Relaxed crystal structures

Ga4Se3S (R3m), relaxed in r2SCAN+rVV10:
{"group": "R3m", "cell": {"a": 3.722, "c": 47.688}, "sites": [["Ga", "3a", 0, 0, 0.0255], ["Ga", "3a", 0, 0, 0.9747], ["Ga", "3a", 0, 0, 0.4771], ["Ga", "3a", 0, 0, 0.528], ["Se", "3a", 0, 0, 0.3834], ["Se", "3a", 0, 0, 0.6168], ["Se", "3a", 0, 0, 0.1192], ["S", "3a", 0, 0, 0.8824]]}

Mg3Ga4S9 (P-3m1), relaxed in r2SCAN+rVV10:
{"group": "P-3m1", "cell": {"a": 3.693, "c": 27.359}, "sites": [["Mg", "1a", 0, 0, 0], ["Mg", "2d", "1/3", "2/3", 0.5552], ["Ga", "2d", "1/3", "2/3", 0.1293], ["Ga", "2d", "1/3", "2/3", 0.3162], ["S", "2d", "1/3", "2/3", 0.0496], ["S", "2c", 0, 0, 0.1654], ["S", "1b", 0, 0, 0.5], ["S", "2d", "1/3", "2/3", 0.3958], ["S", "2d", "1/3", "2/3", 0.72]]}

Mg3Ga4Se4S5 (P-3m1), relaxed in r2SCAN+rVV10:
{"group": "P-3m1", "cell": {"a": 3.791, "c": 27.986}, "sites": [["Mg", "1a", 0, 0, 0], ["Mg", "2d", "1/3", "2/3", 0.5534], ["Ga", "2d", "1/3", "2/3", 0.1254], ["Ga", "2d", "1/3", "2/3", 0.322], ["S", "2d", "1/3", "2/3", 0.0474], ["Se", "2c", 0, 0, 0.1652], ["S", "1b", 0, 0, 0.5], ["S", "2d", "1/3", "2/3", 0.4], ["Se", "2d", "1/3", "2/3", 0.7179]]}

Mg3Ga4Se6S3 (P-3m1), relaxed in r2SCAN+rVV10:
{"group": "P-3m1", "cell": {"a": 3.826, "c": 28.3}, "sites": [["Mg", "1a", 0, 0, 0], ["Mg", "2d", "1/3", "2/3", 0.5527], ["Ga", "2d", "1/3", "2/3", 0.1319], ["Ga", "2d", "1/3", "2/3", 0.3245], ["Se", "2d", "1/3", "2/3", 0.0506], ["Se", "2c", 0, 0, 0.1709], ["S", "1b", 0, 0, 0.5], ["S", "2d", "1/3", "2/3", 0.4018], ["Se", "2d", "1/3", "2/3", 0.7143]]}

Ca3Ga4Se4S5 (P-3m1), relaxed in r2SCAN+rVV10:
{"group": "P-3m1", "cell": {"a": 3.924, "c": 28.821}, "sites": [["Ca", "1a", 0, 0, 0], ["Ca", "2d", "1/3", "2/3", 0.5579], ["Ga", "2d", "1/3", "2/3", 0.1293], ["Ga", "2d", "1/3", "2/3", 0.3129], ["S", "2d", "1/3", "2/3", 0.0538], ["Se", "2c", 0, 0, 0.166], ["S", "1b", 0, 0, 0.5], ["S", "2d", "1/3", "2/3", 0.3884], ["Se", "2d", "1/3", "2/3", 0.7238]]}
